Relaxed surfaces of GdBeGe (P63/mmc)

Miller indices refer to the conventional cell with roughly a = 3.9 Å, c = 7.8 Å. A slab's termination, or an adsorbate's site, needn't be the most stable one. Unless it was free, the lattice is the bulk crystal's, which may come from another functional.

A (10-12) slab (8 Be, 8 Gd and 8 Ge atoms, net moment 60.9 μB), relaxed in r2SCAN:
24
Lattice="3.9348 0 0 0 10.7006 0 0 0 24.1369" pbc="T T F"
Ge 0 6.34 7.786
Be 1.967 1.001 7.927
Gd 1.967 8.471 8.103
Gd 0 3.218 8.193
Ge 0 0.154 8.459
Be 1.967 5.523 8.541
Be 0 9.387 10.249
Ge 1.967 4.014 10.315
Gd 1.967 0.995 10.808
Gd 0 6.344 10.775
Be 0 3.3 11.219
Ge 1.967 8.678 11.15
Be 1.967 7.25 12.918
Ge 0 1.871 12.987
Gd 0 9.555 13.329
Gd 1.967 4.205 13.362
Ge 0 6.535 13.822
Be 1.967 1.163 13.888
Be 0 5.026 15.596
Ge 1.967 10.395 15.678
Gd 1.967 7.332 15.944
Gd 0 2.078 16.034
Be 0 9.549 16.21
Ge 1.967 4.209 16.351

A (0001) slab (4 Be, 4 Gd and 4 Ge atoms, net moment 31.1 μB), relaxed in r2SCAN with the first 6 atoms held:
12
Lattice="3.9348 0 0 -1.9674 3.4076 0 0 0 29.8167" pbc="T T F"
Gd 0 0 11.815
Ge 1.967 1.136 13.877
Be 0 2.272 13.877
Gd 0 0 15.94
Be 1.967 1.136 18.002
Ge 0 2.272 18.002
Gd 0 0 7.764
Be 1.967 1.136 9.747
Ge 0 2.272 9.736
Gd 0 0 20.145
Ge 1.967 1.136 21.904
Be 0 2.272 22.089

A (11-24) slab (16 Be, 16 Gd and 16 Ge atoms, net moment 125 μB), relaxed in r2SCAN:
48
Lattice="6.8152 0 0 0 11.4011 0 0 0 25.3449" pbc="T T F"
Ge 1.134 2.994 7.714
Ge 5.682 8.695 7.714
Gd 0.011 0.012 7.793
Gd 6.804 5.712 7.793
Be 5.787 2.876 7.89
Be 1.028 8.576 7.89
Be 2.244 1.504 9.033
Ge 4.52 1.477 9.044
Ge 2.295 7.178 9.044
Be 4.571 7.205 9.033
Gd 3.407 4.326 9.084
Gd 3.408 10.026 9.084
Ge 1.134 0.136 10.545
Be 5.669 0.145 10.533
Be 1.146 5.845 10.533
Ge 5.681 5.836 10.545
Gd 0.006 2.964 10.605
Gd 6.809 8.665 10.605
Gd 3.413 1.628 11.93
Ge 2.279 4.474 11.937
Gd 3.403 7.329 11.93
Ge 4.536 10.175 11.937
Be 4.551 4.469 11.95
Be 2.265 10.169 11.95
Gd 6.81 0.267 13.415
Be 1.143 3.127 13.394
Ge 5.687 3.122 13.408
Gd 0.005 5.968 13.415
Ge 1.128 8.822 13.408
Be 5.672 8.828 13.394
Gd 3.414 4.632 14.74
Gd 3.401 10.332 14.74
Ge 2.273 1.76 14.8
Be 4.554 1.75 14.812
Be 2.261 7.451 14.812
Ge 4.542 7.46 14.8
Be 1.164 0.391 16.312
Ge 5.702 0.418 16.301
Gd -0.001 3.27 16.261
Ge 1.113 6.119 16.301
Be 5.651 6.091 16.312
Gd 0.001 8.971 16.261
Be 2.379 4.72 17.454
Be 4.436 10.421 17.454
Gd 3.397 1.884 17.552
Ge 4.541 4.602 17.631
Gd 3.418 7.584 17.552
Ge 2.274 10.302 17.631

A (20-23) slab (16 Be, 16 Gd and 16 Ge atoms, net moment 121.3 μB), relaxed in r2SCAN with the first 19 atoms held:
48
Lattice="3.9348 0 0 1.9674 19.4095 0 0 0 27.208" pbc="T T F"
Gd 1.967 15.82 11.432
Ge 3.935 18.171 11.552
Be 1.967 8.167 12.035
Gd 3.935 10.519 12.156
Be 1.967 12.87 12.276
Ge 3.935 2.866 12.759
Gd 1.967 5.218 12.88
Ge 3.935 7.569 13.001
Be 3.935 16.975 13.483
Gd 1.967 19.326 13.604
Be 1.967 2.268 13.725
Ge 1.967 11.674 14.207
Gd 3.935 14.025 14.328
Ge 1.967 16.377 14.449
Be 3.935 6.373 14.932
Gd 1.967 8.724 15.052
Be 3.935 11.076 15.173
Ge 1.967 1.072 15.656
Gd 3.935 3.423 15.776
Be 1.967 1.278 7.905
Gd 3.935 3.368 8.001
Ge 1.967 15.374 8.472
Gd 3.935 17.526 8.538
Ge 3.935 0.469 8.567
Be 3.935 10.094 9.335
Gd 1.967 12.35 9.305
Be 3.935 14.677 9.341
Ge 1.967 4.7 9.815
Ge 1.967 9.328 10.008
Gd 3.935 6.991 10.085
Be 1.967 18.712 10.537
Gd 1.967 1.718 10.721
Be 3.935 4.071 10.842
Ge 3.935 13.448 11.304
Ge 1.967 5.799 15.907
Be 1.967 15.11 16.393
Gd 3.935 17.458 16.488
Be 3.935 0.485 16.671
Ge 3.935 9.892 17.199
Gd 1.967 12.284 17.214
Ge 3.935 14.431 17.288
Be 1.967 4.579 17.871
Gd 3.935 6.897 17.902
Be 1.967 9.137 17.879
Gd 1.967 1.757 18.653
Ge 3.935 3.894 18.739
Ge 1.967 18.71 18.661
Be 3.935 18.217 19.3
